Relaxed crystal structures

HoSc(BO3)2 (R-3), relaxed in HSE06:
{"group": "R-3", "cell": {"a": 4.85, "c": 15.939}, "sites": [["Ho", "3a", 0, 0, 0], ["Sc", "3b", 0, 0, 0.5], ["B", "6c", 0, 0, 0.2454], ["O", "18f", 0.0176, 0.2916, 0.2466]]}
